Relaxed structures from a DFT study of the gas-phase insertion MoO2Cl2 + SiCl2 → MoO2(SiCl3)Cl

They can include metastable forms and fragments. Learned potentials proposed many of the starting structures.

The reactants' complex (4 Cl, 1 Mo, 2 O and 1 Si atoms, singlet), relaxed in ωB97X-D3(BJ):
8
pbc="F F F"
Mo -0.585 -0.496 0.664
Cl 0.426 0.851 2.116
Cl -2.768 -0.25 0.251
O 0.371 -0.995 -0.705
O -0.654 -1.87 1.561
Cl -0.428 1.72 -0.935
Si 0.938 0.278 -1.991
Cl 2.7 0.763 -0.961
